Relaxed structures: Fm-3m TiN(100) on Pnnm Ti2Se(100)

11 cells of TiN(100) on 2 of Ti2Se(100), with [013] along [001]; the film is strained by +3.6% and −2.6% in the plane and +0.0% along its normal. The learned potential PET-MAD placed the film on the substrate, for up to three pairs of terminations. DFT then relaxed up to 6 Å on each side of the interface, with the rest of the substrate held and the rest of the film rigid, and the same atoms of each slab alone.

The interface (66 N, 24 Se and 114 Ti atoms), relaxed in r2SCAN+rVV10:
204
Lattice="-6.8621 0 0 -3.4311 -14.4875 0 0 0 38.4" pbc="T T F"
Se -5.147 -6.197 7.555
Se -1.716 -6.197 7.555
Se -6.864 -13.242 7.888
Se -3.433 -13.242 7.888
Se -8.581 -9.581 8.219
Se -5.15 -9.581 8.219
Ti -6.863 -4.576 8.51
Ti -3.431 -4.576 8.51
Ti -6.863 -7.704 8.896
Ti -3.432 -7.704 8.896
Ti -6.861 -1.081 9.257
Ti -3.43 -1.081 9.257
Ti -6.865 -11.031 9.492
Ti -3.434 -11.031 9.492
Se -5.146 -3.001 9.527
Se -1.715 -3.001 9.527
Ti -8.578 -13.417 9.647
Ti -5.147 -13.417 9.647
Ti -5.147 -5.747 10.197
Ti -1.716 -5.747 10.197
Ti -8.581 -8.888 10.823
Ti -5.15 -8.888 10.823
Se -8.58 -11.512 11.325
Se -5.149 -11.512 11.325
Ti -6.864 -3.498 11.509
Ti -3.433 -3.498 11.509
Ti -5.147 -1.169 11.47
Ti -1.716 -1.169 11.47
Ti -6.863 -13.44 11.886
Ti -3.432 -13.44 11.886
Ti -6.865 -6.965 12.175
Ti -3.434 -6.965 12.175
Ti -6.864 -10.215 12.721
Ti -3.433 -10.215 12.721
Se -5.148 -5.059 12.67
Se -1.717 -5.059 12.67
Se -6.868 -1.366 13.319
Se -3.401 -1.408 13.28
Se -8.589 -8.467 13.521
Se -5.166 -8.47 13.511
Se -6.833 -12.273 14.136
Se -3.448 -12.281 14.071
Ti -8.554 -14.192 14.184
Ti -1.643 -3.083 14.188
Ti -5.145 -3.05 14.222
Ti -5.164 -14.204 14.46
Ti -8.602 -10.614 15.235
Ti -5.175 -6.177 15.192
Ti -1.778 -6.132 15.179
Ti -5.077 -10.712 15.272
Ti -6.904 -8.321 15.444
Ti -3.471 -8.333 15.394
Ti -3.33 -1.685 15.825
Se -6.852 -4.361 15.922
Ti -6.479 -1.177 15.908
Se -3.47 -4.282 15.951
Ti -7.573 -13.288 16.349
Ti -3.272 -12.713 16.485
Se -6.799 -10.348 17.046
Se -3.333 -10.156 17.247
Ti -5.462 -14.106 17.325
Se -1.15 -1.911 17.737
Ti -5.264 -8.473 17.794
Se -4.454 -0.828 17.809
Ti -5.563 -3.18 18.032
Ti -6.92 -6.412 18.114
Ti -2.604 -7.817 18.198
Ti -4.158 -5.604 18.208
Ti -1.633 -4.282 18.191
Ti -4.976 -11.755 18.37
Ti -8.292 -11.668 18.44
Ti -10.081 -14.368 18.462
N -5.743 -9.293 20.145
N -2.871 -7.996 20.218
N -7 -6.649 20.224
N -1.486 -4.049 20.226
N -5.532 -2.736 20.169
N -7.464 -13.202 20.331
N -4.617 -11.919 20.35
N -8.594 -10.669 20.267
Ti -3.735 -9.929 20.332
Ti -7.698 -8.665 20.342
Ti -4.994 -7.355 20.331
N -4.232 -5.39 20.26
Ti -6.264 -4.694 20.318
Ti -5.511 -13.911 20.426
Ti -2.189 -6.022 20.378
Ti -3.5 -3.344 20.368
Ti -0.762 -2.045 20.36
N -2.731 -1.401 20.391
Ti -4.67 -0.752 20.426
N -6.787 -0.068 20.403
Ti -6.588 -11.243 20.524
Ti -9.473 -12.6 20.551
Ti -2.959 -7.986 22.344
N -5.375 -13.906 22.448
Ti -4.593 -11.925 22.445
Ti -8.629 -10.607 22.423
N -3.771 -9.949 22.399
Ti -5.763 -9.274 22.423
N -7.81 -8.633 22.384
N -5.003 -7.323 22.397
Ti -7.035 -6.647 22.365
N -2.212 -6.011 22.417
Ti -4.252 -5.368 22.365
N -6.278 -4.694 22.396
Ti -1.457 -4.039 22.366
N -3.484 -3.388 22.395
Ti -5.521 -2.742 22.38
N -0.689 -2.07 22.42
Ti -6.788 -0.106 22.444
Ti -7.413 -13.24 22.484
N -9.433 -12.597 22.512
N -6.599 -11.266 22.49
Ti -2.717 -1.396 22.477
N -4.751 -0.746 22.451
Ti -5.37 -13.919 24.53
Ti -9.402 -12.591 24.535
Ti -6.594 -11.25 24.52
N -8.624 -10.61 24.544
Ti -3.78 -9.939 24.512
N -5.805 -9.289 24.535
Ti -7.829 -8.637 24.492
N -2.999 -7.978 24.512
Ti -5.029 -7.328 24.505
N -7.051 -6.665 24.515
Ti -2.221 -6.016 24.5
N -4.252 -5.351 24.514
Ti -6.283 -4.691 24.505
N -1.45 -4.038 24.517
Ti -3.484 -3.372 24.5
N -5.511 -2.727 24.522
Ti -0.672 -2.066 24.515
Ti -4.736 -0.762 24.524
N -7.383 -13.252 24.567
N -4.572 -11.926 24.555
N -2.703 -1.406 24.558
N -6.765 -0.087 24.558
N -5.347 -13.91 26.616
Ti -7.377 -13.252 26.643
N -9.402 -12.593 26.616
Ti -4.57 -11.934 26.643
N -6.595 -11.276 26.616
Ti -8.625 -10.617 26.643
N -3.787 -9.959 26.616
Ti -5.818 -9.3 26.643
N -7.842 -8.642 26.616
Ti -3.011 -7.983 26.643
N -5.035 -7.325 26.616
Ti -7.066 -6.666 26.643
N -2.228 -6.008 26.616
Ti -4.258 -5.349 26.643
N -6.283 -4.691 26.616
Ti -1.451 -4.032 26.643
N -3.475 -3.374 26.616
Ti -5.506 -2.715 26.643
N -0.668 -2.057 26.616
Ti -2.699 -1.398 26.643
N -4.723 -0.74 26.616
Ti -6.754 -0.081 26.643
Ti -5.35 -13.912 28.722
N -7.375 -13.253 28.74
Ti -9.404 -12.595 28.722
N -4.568 -11.936 28.74
Ti -6.597 -11.278 28.722
N -8.623 -10.619 28.74
Ti -3.79 -9.961 28.722
N -5.816 -9.302 28.74
Ti -7.845 -8.644 28.722
N -3.008 -7.984 28.74
Ti -5.038 -7.326 28.722
N -7.063 -6.668 28.74
Ti -2.23 -6.01 28.722
N -4.256 -5.35 28.74
Ti -6.285 -4.692 28.722
N -1.449 -4.033 28.74
Ti -3.478 -3.375 28.722
N -5.504 -2.716 28.74
Ti -0.671 -2.058 28.722
N -2.696 -1.399 28.74
Ti -4.726 -0.741 28.722
N -6.751 -0.082 28.74
Ti -7.375 -13.254 30.715
Ti -4.568 -11.937 30.715
Ti -8.623 -10.62 30.715
Ti -5.815 -9.303 30.715
Ti -3.008 -7.985 30.715
Ti -7.063 -6.668 30.715
Ti -4.256 -5.351 30.715
Ti -1.449 -4.034 30.715
Ti -5.503 -2.717 30.715
Ti -2.696 -1.4 30.715
Ti -6.751 -0.083 30.715
N -5.345 -13.909 30.889
N -9.4 -12.592 30.889
N -6.593 -11.275 30.889
N -3.786 -9.958 30.889
N -7.841 -8.641 30.889
N -5.033 -7.324 30.889
N -2.226 -6.007 30.889
N -6.281 -4.69 30.889
N -3.474 -3.373 30.889
N -0.667 -2.056 30.889
N -4.721 -0.739 30.889

The strained slab of Fm-3m TiN(100) alone (66 N and 66 Ti atoms), relaxed in r2SCAN+rVV10:
132
Lattice="-6.8621 0 0 -3.4311 -14.4875 0 0 0 24" pbc="T T F"
N -7.389 -13.251 6.7
N -4.581 -11.934 6.7
N -8.636 -10.617 6.7
N -5.829 -9.3 6.7
N -3.022 -7.983 6.7
N -7.077 -6.666 6.7
N -4.269 -5.349 6.7
N -1.462 -4.032 6.7
N -5.517 -2.715 6.7
N -2.71 -1.397 6.7
N -6.765 -0.081 6.7
Ti -5.361 -13.91 6.867
Ti -9.416 -12.593 6.867
Ti -6.609 -11.275 6.867
Ti -3.802 -9.959 6.867
Ti -7.857 -8.642 6.867
Ti -5.05 -7.324 6.867
Ti -2.242 -6.007 6.867
Ti -6.297 -4.69 6.867
Ti -3.49 -3.374 6.867
Ti -0.682 -2.056 6.867
Ti -4.737 -0.739 6.867
N -5.361 -13.909 8.833
N -9.416 -12.592 8.833
N -6.609 -11.275 8.833
N -3.801 -9.958 8.833
N -7.857 -8.641 8.833
N -5.049 -7.324 8.833
N -2.242 -6.007 8.833
N -6.297 -4.69 8.833
N -3.49 -3.373 8.833
N -0.682 -2.056 8.833
N -4.737 -0.739 8.833
Ti -7.389 -13.251 8.876
Ti -4.582 -11.934 8.875
Ti -8.636 -10.616 8.875
Ti -5.829 -9.3 8.876
Ti -3.022 -7.982 8.876
Ti -7.077 -6.666 8.876
Ti -4.269 -5.348 8.875
Ti -1.462 -4.032 8.875
Ti -5.517 -2.714 8.875
Ti -2.71 -1.397 8.875
Ti -6.764 -0.08 8.875
Ti -5.361 -13.909 10.921
Ti -9.416 -12.592 10.921
Ti -6.609 -11.275 10.921
Ti -3.802 -9.958 10.921
Ti -7.856 -8.641 10.921
Ti -5.049 -7.324 10.921
Ti -2.242 -6.007 10.921
Ti -6.297 -4.69 10.921
Ti -3.489 -3.373 10.921
Ti -0.682 -2.056 10.921
Ti -4.737 -0.739 10.921
N -7.388 -13.251 10.976
N -4.581 -11.934 10.976
N -8.636 -10.616 10.976
N -5.829 -9.3 10.976
N -3.022 -7.982 10.976
N -7.076 -6.665 10.976
N -4.269 -5.348 10.976
N -1.462 -4.031 10.976
N -5.517 -2.714 10.976
N -2.709 -1.397 10.976
N -6.764 -0.08 10.976
N -5.359 -13.909 13.042
N -9.414 -12.592 13.042
N -6.607 -11.275 13.042
N -3.8 -9.957 13.042
N -7.854 -8.64 13.042
N -5.047 -7.323 13.042
N -2.24 -6.006 13.042
N -6.295 -4.689 13.042
N -3.488 -3.372 13.042
N -0.68 -2.055 13.042
N -4.735 -0.738 13.042
Ti -7.39 -13.25 13.069
Ti -4.582 -11.933 13.069
Ti -8.637 -10.616 13.069
Ti -5.83 -9.299 13.069
Ti -3.023 -7.982 13.069
Ti -7.078 -6.665 13.069
Ti -4.27 -5.348 13.069
Ti -1.463 -4.031 13.069
Ti -5.518 -2.714 13.069
Ti -2.711 -1.397 13.069
Ti -6.766 -0.08 13.069
Ti -5.362 -13.91 15.147
Ti -9.417 -12.593 15.147
Ti -6.609 -11.276 15.147
Ti -3.802 -9.959 15.147
Ti -7.857 -8.642 15.147
Ti -5.05 -7.325 15.147
Ti -2.243 -6.008 15.147
Ti -6.297 -4.691 15.147
Ti -3.49 -3.374 15.147
Ti -0.683 -2.057 15.147
Ti -4.738 -0.74 15.147
N -7.387 -13.251 15.166
N -4.58 -11.934 15.166
N -8.635 -10.617 15.166
N -5.828 -9.3 15.166
N -3.021 -7.983 15.166
N -7.075 -6.666 15.166
N -4.268 -5.349 15.166
N -1.461 -4.032 15.166
N -5.516 -2.715 15.166
N -2.709 -1.398 15.166
N -6.763 -0.081 15.166
Ti -7.387 -13.252 17.141
Ti -4.58 -11.935 17.141
Ti -8.635 -10.618 17.141
Ti -5.828 -9.301 17.141
Ti -3.02 -7.984 17.141
Ti -7.075 -6.667 17.141
Ti -4.268 -5.35 17.141
Ti -1.461 -4.033 17.141
Ti -5.516 -2.716 17.141
Ti -2.709 -1.399 17.141
Ti -6.763 -0.082 17.141
N -5.358 -13.908 17.315
N -9.412 -12.591 17.315
N -6.605 -11.274 17.315
N -3.798 -9.957 17.315
N -7.853 -8.64 17.315
N -5.046 -7.323 17.315
N -2.238 -6.006 17.315
N -6.293 -4.689 17.315
N -3.486 -3.372 17.315
N -0.679 -2.055 17.315
N -4.734 -0.738 17.315

The interface (66 N, 24 Se and 114 Ti atoms), relaxed in r2SCAN+rVV10:
204
Lattice="-6.8621 0 0 -3.4311 -14.4875 0 0 0 38.4" pbc="T T F"
Se -5.148 -6.169 7.221
Se -1.717 -6.169 7.221
Se -8.581 -9.556 7.883
Se -5.149 -9.556 7.883
Ti -6.863 -4.55 8.194
Ti -3.432 -4.55 8.194
Ti -6.863 -7.669 8.555
Ti -3.432 -7.669 8.555
Ti -6.865 -1.016 9.018
Ti -3.433 -1.016 9.018
Ti -8.579 -13.348 9.194
Ti -5.147 -13.348 9.194
Se -5.147 -2.98 9.215
Se -1.716 -2.98 9.215
Ti -6.864 -10.871 9.263
Ti -3.433 -10.871 9.263
Ti -5.147 -5.729 9.867
Ti -1.716 -5.729 9.867
Ti -8.581 -8.879 10.487
Ti -5.149 -8.879 10.487
Se -8.58 -11.514 11.002
Se -5.149 -11.514 11.002
Ti -5.147 -1.136 11.141
Ti -1.716 -1.136 11.141
Ti -6.863 -3.494 11.179
Ti -3.432 -3.494 11.179
Ti -6.862 -13.426 11.463
Ti -3.431 -13.426 11.463
Ti -6.865 -6.954 11.845
Ti -3.434 -6.954 11.845
Se -5.148 -5.055 12.336
Se -1.717 -5.055 12.336
Ti -6.863 -10.216 12.408
Ti -3.432 -10.216 12.408
Se -6.862 -1.244 13.002
Se -3.431 -1.244 13.002
Se -8.578 -8.488 13.119
Se -5.147 -8.488 13.119
Se -6.827 -12.312 13.814
Se -3.448 -12.298 13.832
Ti -5.154 -2.977 13.769
Ti -1.729 -2.977 13.771
Ti -8.585 -14.171 14.262
Ti -5.149 -14.173 14.279
Ti -5.186 -6.163 14.687
Ti -8.518 -10.699 14.829
Ti -1.78 -6.149 14.753
Ti -3.392 -8.337 14.918
Ti -5.139 -10.603 14.968
Ti -6.839 -8.348 15.116
Se -6.894 -4.317 15.205
Se -3.462 -4.291 15.26
Ti -6.915 -1.651 15.531
Ti -3.422 -1.642 15.539
Ti -6.923 -12.885 16.313
Ti -3.514 -12.779 16.361
Se -3.11 -10.012 16.771
Ti -1.707 -3.649 17.014
Ti -4.609 -7.474 17.101
Ti -5.223 -3.78 17.051
Ti -7.089 -6.029 17.237
Ti -5.155 -0.546 17.163
Ti -1.786 -0.377 17.272
Se -6.763 -8.464 17.82
Se -3.462 -2.185 18.15
Se -6.895 -2.125 18.116
Se -8.691 -12.889 18.2
Se -5.316 -12.461 18.195
Ti -3.225 -5.519 18.447
Ti -7.717 -10.676 18.54
Ti -4.868 -9.919 18.612
Ti -2.292 -8.168 18.55
N -2.145 -8.126 20.549
N -3.382 -5.468 20.468
N -7.771 -10.806 20.552
N -4.937 -9.506 20.573
Ti -6.94 -8.768 20.639
Ti -4.241 -7.458 20.619
N -6.194 -6.802 20.61
Ti -8.127 -6.09 20.622
N -3.68 -12.123 20.741
Ti -5.725 -11.56 20.721
Ti -2.926 -10.178 20.744
Ti -5.465 -4.807 20.652
N -7.408 -4.149 20.664
Ti -2.543 -3.471 20.7
N -4.654 -2.859 20.739
N -1.816 -1.54 20.723
N -5.89 -0.26 20.727
Ti -4.485 -14.086 20.792
N -6.554 -13.47 20.751
Ti -8.574 -12.824 20.751
Ti -6.653 -2.189 20.768
Ti -3.849 -0.916 20.77
Ti -7.755 -10.777 22.698
N -2.915 -10.103 22.741
Ti -4.941 -9.46 22.681
N -6.973 -8.801 22.703
Ti -2.14 -8.123 22.656
N -4.162 -7.476 22.683
Ti -6.189 -6.816 22.737
N -8.218 -6.16 22.685
Ti -3.377 -5.507 22.653
N -5.405 -4.851 22.7
N -2.598 -3.543 22.729
N -4.481 -14.076 22.77
Ti -6.53 -13.416 22.805
N -8.54 -12.759 22.789
Ti -3.692 -12.077 22.802
N -5.73 -11.438 22.761
Ti -7.435 -4.197 22.775
Ti -4.626 -2.9 22.781
N -6.657 -2.214 22.779
Ti -1.836 -1.571 22.804
N -3.857 -0.91 22.775
Ti -5.868 -0.24 22.814
Ti -5.727 -11.428 24.843
Ti -2.909 -10.103 24.822
N -4.945 -9.453 24.844
Ti -6.966 -8.786 24.822
N -2.135 -8.138 24.829
Ti -4.166 -7.478 24.805
Ti -8.216 -6.177 24.816
N -3.379 -5.515 24.834
Ti -5.414 -4.867 24.828
Ti -2.599 -3.543 24.837
Ti -4.474 -14.066 24.853
N -6.507 -13.406 24.893
Ti -8.534 -12.746 24.86
N -3.698 -12.086 24.889
N -7.749 -10.764 24.853
N -6.19 -6.829 24.852
N -7.438 -4.2 24.875
N -4.628 -2.885 24.884
Ti -6.663 -2.227 24.855
N -1.826 -1.563 24.894
Ti -3.853 -0.901 24.86
N -5.878 -0.242 24.902
N -4.473 -14.069 26.944
N -8.528 -12.752 26.944
N -5.721 -11.435 26.944
N -2.913 -10.118 26.944
N -6.968 -8.801 26.944
N -4.161 -7.484 26.944
N -8.216 -6.167 26.944
N -5.409 -4.85 26.944
N -2.602 -3.533 26.944
N -6.656 -2.215 26.944
N -3.849 -0.898 26.944
Ti -6.503 -13.41 26.971
Ti -3.696 -12.093 26.971
Ti -7.751 -10.776 26.971
Ti -4.944 -9.459 26.971
Ti -2.137 -8.142 26.971
Ti -6.192 -6.825 26.971
Ti -3.384 -5.508 26.971
Ti -7.439 -4.191 26.971
Ti -4.632 -2.874 26.971
Ti -1.825 -1.557 26.971
Ti -5.88 -0.24 26.971
Ti -4.476 -14.071 29.049
Ti -8.53 -12.753 29.049
Ti -5.723 -11.437 29.049
Ti -2.916 -10.12 29.049
Ti -6.971 -8.802 29.049
Ti -4.164 -7.485 29.049
Ti -8.219 -6.168 29.049
Ti -5.411 -4.851 29.049
Ti -2.604 -3.534 29.049
Ti -6.659 -2.217 29.049
Ti -3.852 -0.9 29.049
N -6.501 -13.412 29.068
N -3.694 -12.095 29.068
N -7.749 -10.777 29.068
N -4.942 -9.46 29.068
N -2.135 -8.143 29.068
N -6.189 -6.826 29.068
N -3.382 -5.509 29.068
N -7.437 -4.192 29.068
N -4.63 -2.875 29.068
N -1.823 -1.558 29.068
N -5.878 -0.241 29.068
Ti -6.501 -13.412 31.043
Ti -3.694 -12.095 31.043
Ti -7.749 -10.778 31.043
Ti -4.942 -9.461 31.043
Ti -2.134 -8.144 31.043
Ti -6.189 -6.827 31.043
Ti -3.382 -5.51 31.043
Ti -7.437 -4.193 31.043
Ti -4.63 -2.876 31.043
Ti -1.822 -1.559 31.043
Ti -5.877 -0.242 31.043
N -4.471 -14.068 31.217
N -8.526 -12.751 31.217
N -5.719 -11.434 31.217
N -2.912 -10.117 31.217
N -6.967 -8.8 31.217
N -4.16 -7.483 31.217
N -8.214 -6.166 31.217
N -5.407 -4.849 31.217
N -2.6 -3.532 31.217
N -6.655 -2.215 31.217
N -3.848 -0.898 31.217

The interface (66 N, 24 Se and 114 Ti atoms), relaxed in r2SCAN+rVV10:
204
Lattice="-6.8621 0 0 -3.4311 -14.4875 0 0 0 38.4" pbc="T T F"
Se -6.864 -12.342 7.306
Se -3.433 -12.342 7.306
Ti -5.148 -2.527 7.577
Ti -1.717 -2.527 7.577
Ti -8.58 -14.147 8.13
Ti -5.149 -14.147 8.13
Ti -5.15 -6.176 8.4
Ti -1.719 -6.176 8.4
Ti -8.58 -10.903 8.591
Ti -5.149 -10.903 8.591
Ti -6.866 -8.343 8.591
Ti -3.435 -8.343 8.591
Se -6.864 -4.185 8.573
Se -3.433 -4.185 8.573
Ti -6.864 -1.524 9.292
Ti -3.433 -1.524 9.292
Ti -6.862 -12.861 9.919
Ti -3.431 -12.861 9.919
Se -6.863 -10.221 10.356
Se -3.432 -10.221 10.356
Ti -6.863 -6.093 10.514
Ti -3.432 -6.093 10.514
Ti -5.147 -3.743 10.554
Ti -1.716 -3.743 10.554
Ti -8.577 -8.309 10.853
Ti -5.146 -8.309 10.853
Ti -5.149 -0.292 11.277
Ti -1.718 -0.292 11.277
Se -6.864 -2.195 11.749
Se -3.432 -2.195 11.749
Ti -8.577 -11.508 11.794
Ti -5.146 -11.508 11.794
Se -5.147 -6.006 12.407
Se -1.716 -6.006 12.407
Se -6.862 -13.243 12.515
Se -3.431 -13.243 12.515
Se -8.588 -9.403 13.205
Se -5.15 -9.415 13.193
Ti -6.859 -4.268 13.166
Ti -3.43 -4.266 13.17
Ti -6.874 -7.541 13.69
Ti -3.446 -7.53 13.673
Ti -6.828 -1.027 14.006
Ti -3.416 -1.022 14.009
Ti -5.136 -13.308 14.447
Ti -8.578 -13.276 14.475
Ti -6.875 -10.944 14.453
Ti -3.394 -10.916 14.503
Se -5.141 -2.984 14.558
Se -1.7 -2.985 14.559
Ti -5.173 -5.639 15.028
Ti -1.733 -5.622 15.034
Ti -8.638 -8.854 15.72
Ti -5.192 -8.879 15.676
Ti -5.074 -1.071 16.247
Ti -1.622 -1.061 16.201
Se -5.11 -11.479 16.339
Ti -6.838 -3.466 16.397
Ti -3.432 -3.505 16.362
Se -8.538 -11.414 16.527
Ti -6.812 -13.398 16.729
Ti -3.364 -13.324 16.842
Ti -3.536 -6.813 16.843
Ti -6.953 -6.807 16.886
Se -5.158 -4.989 17.667
Se -1.718 -4.889 17.678
Se -3.298 -1.371 17.964
Se -6.783 -1.177 18.007
Ti -3.546 -10.207 18.122
Se -5.492 -8.527 18.102
Se -8.793 -8.179 18.132
Ti -6.623 -10.964 18.352
N -6.567 -11.381 20.33
N -3.675 -10.092 20.375
N -5.319 -14.079 20.523
N -9.378 -12.777 20.483
Ti -4.514 -12.156 20.498
Ti -7.399 -13.448 20.558
Ti -8.617 -10.793 20.606
Ti -5.697 -9.35 20.583
Ti -2.889 -8.058 20.625
N -2.182 -6.141 20.613
N -6.263 -4.827 20.601
Ti -1.436 -4.207 20.643
N -3.46 -3.527 20.575
N -0.679 -2.248 20.624
Ti -2.684 -1.55 20.602
N -4.723 -0.896 20.604
Ti -6.728 -0.263 20.585
N -7.741 -8.765 20.67
N -4.954 -7.408 20.65
Ti -7.01 -6.785 20.7
Ti -4.242 -5.486 20.664
Ti -5.489 -2.874 20.679
Ti -5.327 -14.056 22.637
N -7.346 -13.388 22.577
Ti -9.389 -12.741 22.634
N -4.534 -12.082 22.562
Ti -6.539 -11.4 22.558
N -8.575 -10.773 22.609
Ti -3.734 -10.111 22.59
N -5.753 -9.451 22.641
N -2.95 -8.129 22.649
N -5.48 -2.857 22.649
N -2.673 -1.533 22.64
N -6.728 -0.231 22.627
Ti -7.782 -8.816 22.675
Ti -4.983 -7.494 22.693
N -7.015 -6.807 22.667
Ti -2.192 -6.149 22.706
N -4.221 -5.486 22.658
Ti -6.256 -4.819 22.705
N -1.421 -4.177 22.651
Ti -3.426 -3.494 22.69
Ti -0.672 -2.204 22.683
Ti -4.692 -0.886 22.673
Ti -7.341 -13.39 24.714
Ti -4.532 -12.085 24.71
N -6.552 -11.421 24.736
Ti -8.587 -10.776 24.715
N -3.745 -10.111 24.742
Ti -5.767 -9.451 24.736
Ti -2.966 -8.128 24.744
Ti -7.015 -6.813 24.75
Ti -1.423 -4.187 24.749
Ti -5.469 -2.854 24.737
Ti -2.661 -1.527 24.74
Ti -6.717 -0.206 24.734
N -5.317 -14.046 24.761
N -9.368 -12.735 24.757
N -7.798 -8.796 24.784
N -4.989 -7.474 24.79
N -2.189 -6.157 24.797
Ti -4.22 -5.492 24.753
N -6.249 -4.832 24.795
N -3.44 -3.512 24.789
N -0.636 -2.195 24.787
N -4.693 -0.875 24.779
N -7.335 -13.395 26.846
N -4.528 -12.078 26.846
N -8.583 -10.761 26.846
N -5.776 -9.444 26.846
N -2.968 -8.127 26.846
N -7.023 -6.81 26.846
N -4.216 -5.493 26.846
N -1.409 -4.176 26.846
N -5.464 -2.859 26.846
N -2.656 -1.542 26.846
N -6.711 -0.225 26.846
Ti -5.311 -14.053 26.873
Ti -9.366 -12.736 26.873
Ti -6.558 -11.419 26.873
Ti -3.751 -10.102 26.873
Ti -7.806 -8.785 26.873
Ti -4.999 -7.468 26.873
Ti -2.192 -6.151 26.873
Ti -6.246 -4.834 26.873
Ti -3.439 -3.517 26.873
Ti -0.632 -2.2 26.873
Ti -4.687 -0.883 26.873
N -5.309 -14.055 28.969
Ti -7.338 -13.397 28.951
N -9.363 -12.738 28.969
Ti -4.53 -12.08 28.951
N -6.556 -11.421 28.969
Ti -8.585 -10.762 28.951
N -3.749 -10.103 28.969
Ti -5.778 -9.445 28.951
N -7.804 -8.786 28.969
Ti -2.971 -8.128 28.951
N -4.997 -7.469 28.969
Ti -7.026 -6.811 28.951
N -2.189 -6.152 28.969
Ti -4.219 -5.494 28.951
N -6.244 -4.835 28.969
Ti -1.411 -4.177 28.951
N -3.437 -3.518 28.969
Ti -5.466 -2.86 28.951
N -0.63 -2.201 28.969
Ti -2.659 -1.543 28.951
N -4.685 -0.884 28.969
Ti -6.714 -0.226 28.951
Ti -5.308 -14.056 30.945
Ti -9.363 -12.739 30.945
Ti -6.556 -11.421 30.945
Ti -3.749 -10.104 30.945
Ti -7.804 -8.787 30.945
Ti -4.996 -7.47 30.945
Ti -2.189 -6.153 30.945
Ti -6.244 -4.836 30.945
Ti -3.437 -3.519 30.945
Ti -0.63 -2.202 30.945
Ti -4.685 -0.885 30.945
N -7.334 -13.394 31.119
N -4.526 -12.077 31.119
N -8.581 -10.76 31.119
N -5.774 -9.443 31.119
N -2.967 -8.126 31.119
N -7.022 -6.809 31.119
N -4.214 -5.492 31.119
N -1.407 -4.175 31.119
N -5.462 -2.858 31.119
N -2.655 -1.541 31.119
N -6.71 -0.224 31.119
